Relaxed surfaces of ZnCd2O3 (P-3m1)

Miller indices refer to the conventional cell with roughly a = 3.2 Å, c = 7.8 Å. A slab's termination, or an adsorbate's site, needn't be the most stable one. Unless it was free, the lattice is the bulk crystal's, which may come from another functional.

A (01-12) slab (20 Cd, 30 O and 10 Zn atoms), relaxed in r2SCAN+rVV10:
60
Lattice="3.1864 0 0 0 19.2493 0 0 0 23.6203" pbc="T T F"
O 3.155 3.183 7.101
Cd 1.377 4.888 7.095
O 0.032 12.808 7.101
Cd 1.81 14.512 7.095
Cd 1.513 1.555 7.178
O 2.778 6.547 7.171
Cd 1.673 11.179 7.178
O 0.408 16.172 7.171
O 0.169 9.494 7.317
O 3.017 19.119 7.317
Zn 1.689 8.168 7.394
Zn 1.497 17.792 7.394
Cd 3.118 3.136 9.481
O 1.516 4.785 9.471
Cd 3.139 6.465 9.452
O 1.572 8.194 9.476
Cd 0.068 12.761 9.481
O 1.671 14.409 9.471
Cd 0.048 16.09 9.452
O 1.615 17.818 9.476
Zn 3.142 0.042 9.553
O 1.535 1.459 9.557
Zn 0.045 9.667 9.553
O 1.652 11.084 9.557
O 0.013 0.152 11.712
O 3.174 9.776 11.712
Zn 1.593 1.584 11.786
Cd 1.57 4.721 11.788
O 3.156 6.397 11.786
Cd 1.57 8.073 11.783
Zn 1.593 11.209 11.786
Cd 1.617 14.345 11.788
O 0.03 16.021 11.786
Cd 1.617 17.697 11.783
O 3.174 3.017 11.86
O 0.013 12.642 11.86
O 1.652 1.71 14.014
Zn 0.045 3.127 14.018
O 1.535 11.334 14.014
Zn 3.142 12.751 14.018
Cd 0.068 0.032 14.09
O 1.572 4.6 14.095
Cd 3.139 6.328 14.12
O 1.516 8.009 14.1
Cd 3.118 9.657 14.09
O 1.615 14.224 14.095
Cd 0.048 15.953 14.12
O 1.671 17.633 14.1
Zn 1.689 4.626 16.178
Zn 1.497 14.25 16.178
O 0.169 3.3 16.255
O 3.017 12.924 16.255
Cd 1.673 1.614 16.394
O 2.778 6.246 16.4
Cd 1.513 11.239 16.394
O 0.408 15.871 16.4
Cd 1.377 7.906 16.477
O 3.155 9.61 16.47
Cd 1.81 17.531 16.477
O 0.032 19.235 16.47

A (01-11) slab (20 Cd, 30 O and 10 Zn atoms), relaxed in r2SCAN+rVV10:
60
Lattice="6.3728 0 0 -1.5932 8.354 0 0 0 27.4031" pbc="T T F"
O -0.015 4.326 6.932
Cd 1.522 5.637 7.422
Cd 4.83 5.653 7.41
O 3.171 6.872 7.879
O -0.012 7.302 8.111
Zn 3.127 0.142 8.689
Zn 0.067 0.158 8.707
Cd -0.004 3.106 8.83
O 4.784 1.301 8.923
O 1.595 1.53 9.077
Cd 3.21 3.018 9.329
O 1.605 4.641 9.629
O 4.761 4.584 9.604
Cd 3.184 6.236 10.147
Cd 0.002 6.226 10.175
O 1.609 7.892 10.643
O 4.766 7.863 10.647
Zn 4.802 0.945 11.13
Zn 1.569 0.985 11.162
O -0.016 2.282 11.597
O 3.202 2.301 11.573
Cd 1.57 3.915 11.888
Cd 4.803 3.92 11.902
O 3.186 5.526 12.345
O 0.001 5.546 12.354
Cd 1.597 7.165 12.827
Cd 4.776 7.161 12.849
O 1.597 0.44 13.233
O 4.776 0.433 13.238
Zn -0.01 1.823 13.692
Zn 3.197 1.823 13.711
O 1.59 3.206 14.17
O 4.783 3.213 14.165
Cd -0.003 4.835 14.576
Cd 3.19 4.839 14.554
O 1.593 6.454 15.049
O 4.78 6.474 15.058
Cd 0.023 8.085 15.515
Cd 3.163 8.08 15.501
O -0.016 1.345 15.83
O 3.202 1.364 15.806
Zn 1.617 2.661 16.241
Zn 4.758 2.701 16.273
O -0.016 4.108 16.76
O 3.2 4.137 16.756
Cd 1.591 5.774 17.228
Cd 4.782 5.764 17.256
O -0.012 7.359 17.774
O 3.205 7.416 17.799
Cd -0.024 0.628 18.074
O 1.591 2.116 18.326
O 4.775 2.345 18.48
Cd 3.19 0.54 18.573
Zn 0.059 3.504 18.715
Zn 3.119 3.488 18.696
O 1.605 4.698 19.292
O 4.795 5.128 19.524
Cd 3.136 6.347 19.993
Cd 0.071 6.363 19.981
O 1.608 7.674 20.472

A (01-13) slab (24 Cd, 36 O and 12 Zn atoms), relaxed in r2SCAN+rVV10 with the first 28 atoms held:
72
Lattice="6.3728 0 0 -1.5932 11.4328 0 0 0 25.7992" pbc="T T F"
O 1.593 5.45 10.996
O 4.78 5.45 10.996
Zn 0 3.996 11.189
Zn 3.186 3.996 11.189
O 1.593 2.543 11.382
O 4.78 2.543 11.382
Cd 0 0.904 11.768
Cd 3.186 0.904 11.768
O 0 10.712 12.141
O 3.186 10.712 12.141
Cd 1.593 9.087 12.513
Cd 4.78 9.087 12.513
O 0 7.448 12.9
O 3.186 7.448 12.9
Zn 1.593 5.995 13.092
Zn 4.78 5.995 13.092
O 0 4.541 13.285
O 3.186 4.541 13.285
Cd 1.593 2.903 13.671
Cd 4.78 2.903 13.671
O 0 1.277 14.044
O 3.186 1.277 14.044
Cd 0 11.085 14.417
Cd 3.186 11.085 14.417
O 1.593 9.447 14.803
O 4.78 9.447 14.803
Zn 0 7.993 14.995
Zn 3.186 7.993 14.995
O 1.599 1.064 7.227
O 3.193 10.388 7.45
Zn -1.469 11.334 7.48
Zn 1.493 11.351 7.481
O 0.008 9.696 7.636
Cd 1.583 8.193 7.884
Cd 4.802 8.197 7.891
O 3.192 6.74 8.158
O 0.01 6.522 8.252
Cd 1.583 4.993 8.623
Cd 4.776 5.009 8.601
Zn 1.583 2.03 9.03
O -0.035 3.413 9.082
O 3.187 3.526 9.063
Zn 4.793 2.087 9.409
O -0.025 0.547 9.492
O 3.29 0.64 9.462
Cd 3.191 10.325 9.828
Cd 0.009 10.327 9.884
O 1.608 8.695 10.176
O 4.77 8.678 10.181
Cd 0.001 7.053 10.568
Cd 3.187 7.052 10.564
O 1.583 6.536 15.22
O 4.78 6.548 15.217
Cd -0.005 4.912 15.628
Cd 3.18 4.9 15.615
O 4.798 3.292 16.044
O 1.549 3.249 16.066
Cd 0.015 1.624 16.34
O 4.859 0.015 16.682
Cd 3.196 1.621 16.655
O 0.032 11.313 16.709
Zn 1.616 9.99 16.795
Zn 4.775 9.99 16.803
O -0.022 8.508 17.122
O 3.163 8.673 17.091
Cd 4.763 7.074 17.548
Cd 1.58 7.074 17.551
O 3.178 5.624 17.888
O -0.001 5.291 18.061
Cd 1.641 3.954 18.34
Cd 4.725 3.955 18.328
O 3.184 2.603 18.691

A (01-13) slab (24 Cd, 36 O and 12 Zn atoms), relaxed in r2SCAN+rVV10:
72
Lattice="6.3728 0 0 -1.5932 11.4328 0 0 0 25.7992" pbc="T T F"
O -0.095 9.728 7.381
O 3.281 9.726 7.377
Zn 4.78 10.911 7.416
Cd 1.593 8.279 7.611
Cd 4.779 8.066 7.657
O 0.032 6.565 8.01
O 3.157 6.557 8.013
Cd 1.591 5.008 8.417
Cd 4.784 5 8.425
O -0.001 0.698 8.949
O 0 3.465 8.939
O 3.189 3.464 8.941
Zn 1.62 2.1 9.223
Zn 4.754 2.097 9.224
O 3.185 0.699 9.382
Cd 0.077 10.351 9.572
Cd 3.107 10.351 9.567
O 1.593 8.67 9.969
O 4.778 8.722 9.982
Cd -0.004 7.066 10.323
Cd 3.19 7.071 10.326
O 1.597 5.453 10.796
O 4.776 5.453 10.785
Zn 0.004 4.045 11.028
Zn 3.182 4.06 11.029
O 4.821 2.547 11.261
O 1.555 2.553 11.257
Cd 0.004 0.901 11.584
Cd 3.183 0.933 11.636
O -0.013 10.726 11.87
O 3.199 10.722 11.86
Cd 1.587 9.063 12.249
Cd 4.785 9.061 12.234
O 0.004 7.43 12.675
O 3.181 7.446 12.697
Zn 1.589 5.994 12.896
Zn 4.784 5.995 12.903
O 3.192 4.543 13.102
O -0.004 4.559 13.124
Cd 1.588 2.928 13.565
Cd 4.786 2.926 13.55
O 0.013 1.263 13.93
O 3.174 1.267 13.939
Cd -0.004 11.088 14.215
Cd 3.189 11.056 14.163
O 1.552 9.442 14.538
O 4.818 9.436 14.542
Zn -0.004 7.944 14.772
Zn 3.191 7.93 14.771
O 1.597 6.536 15.014
O 4.776 6.536 15.003
Cd 0.004 4.923 15.477
Cd 3.182 4.918 15.473
O 1.595 3.268 15.818
O 4.78 3.319 15.83
Cd -0.077 1.638 16.227
Cd 3.266 1.638 16.232
O 3.187 11.29 16.417
Zn 1.619 9.892 16.575
Zn 4.753 9.889 16.577
O 0 8.524 16.86
O 3.184 8.525 16.859
O 0.001 11.291 16.851
Cd 1.589 6.989 17.374
Cd 4.782 6.981 17.382
O -0.032 5.424 17.789
O 3.216 5.432 17.786
Cd 1.594 3.923 18.142
Cd 4.779 3.71 18.188
Zn 1.593 1.078 18.383
O 0.095 2.261 18.418
O 3.092 2.263 18.422

A (01-12) slab (32 Cd, 48 O and 16 Zn atoms), relaxed in r2SCAN+rVV10 with the first 32 atoms held:
96
Lattice="3.1864 0 0 0 19.2493 0 0 0 30.4026" pbc="T T F"
O 0 3.046 11.909
Cd 1.593 4.728 11.854
O 0 12.67 11.909
Cd 1.593 14.352 11.854
Cd 0 0.019 14.027
O 1.593 1.702 13.972
Cd 0 9.644 14.027
O 1.593 11.326 13.972
Zn 0 3.165 14.071
Cd 0 6.31 14.115
O 1.593 7.977 14.071
Zn 0 12.789 14.071
Cd 0 15.935 14.115
O 1.593 17.602 14.071
O 1.593 4.628 14.17
O 1.593 14.253 14.17
O 0 3.284 16.233
O 0 12.909 16.233
Cd 1.593 1.602 16.288
Zn 1.593 4.747 16.332
O 0 9.559 16.332
Cd 1.593 11.226 16.288
Zn 1.593 14.372 16.332
O 0 19.184 16.332
O 0 6.21 16.43
Cd 1.593 7.893 16.376
O 0 15.835 16.43
Cd 1.593 17.517 16.376
Cd 0 3.184 18.548
O 1.593 4.866 18.494
Cd 0 12.809 18.548
O 1.593 14.491 18.494
O 3.149 3.191 7.12
Cd 1.383 4.887 7.114
O 0.038 12.816 7.12
Cd 1.803 14.512 7.114
Cd 1.504 1.566 7.195
O 2.786 6.548 7.181
Cd 1.682 11.191 7.195
O 0.4 16.173 7.181
O 0.184 9.502 7.329
O 3.002 19.127 7.329
Zn 1.704 8.173 7.4
Zn 1.482 17.798 7.4
Cd 3.116 3.15 9.514
O 1.523 4.787 9.501
Cd 3.151 6.459 9.459
O 1.59 8.199 9.475
Cd 0.07 12.775 9.514
O 1.663 14.411 9.501
Cd 0.035 16.084 9.459
O 1.596 17.824 9.475
Zn 3.122 0.052 9.553
O 1.521 1.474 9.576
Zn 0.064 9.676 9.553
O 1.665 11.099 9.576
O 3.16 0.156 11.696
O 0.026 9.781 11.696
Zn 1.57 1.605 11.801
O 3.182 6.398 11.786
Cd 1.601 8.069 11.761
Zn 1.616 11.229 11.801
O 0.004 16.023 11.786
Cd 1.585 17.694 11.761
O 1.597 1.514 18.617
Zn 0.023 6.307 18.601
Cd 0.008 9.468 18.642
O 1.589 11.139 18.617
Zn 3.163 15.932 18.601
Cd 3.178 19.092 18.642
O 1.62 7.755 18.706
O 1.567 17.38 18.706
O 0.072 6.438 20.826
Zn 1.657 7.86 20.85
O 3.114 16.062 20.826
Zn 1.529 17.485 20.85
Cd 1.628 1.452 20.944
O 0.07 3.125 20.901
Cd 1.663 4.761 20.889
O 3.184 9.337 20.927
Cd 1.558 11.077 20.944
O 3.116 12.75 20.901
Cd 1.523 14.386 20.889
O 0.003 18.962 20.927
Zn 0.111 9.364 23.002
Zn 3.075 18.988 23.002
O 1.777 8.034 23.073
O 1.409 17.659 23.073
O 1.994 1.364 23.222
Cd 0.089 6.346 23.207
O 1.193 10.988 23.222
Cd 3.098 15.97 23.207
Cd 0.21 3.025 23.289
O 1.631 4.72 23.283
Cd 2.976 12.649 23.289
O 1.555 14.345 23.283
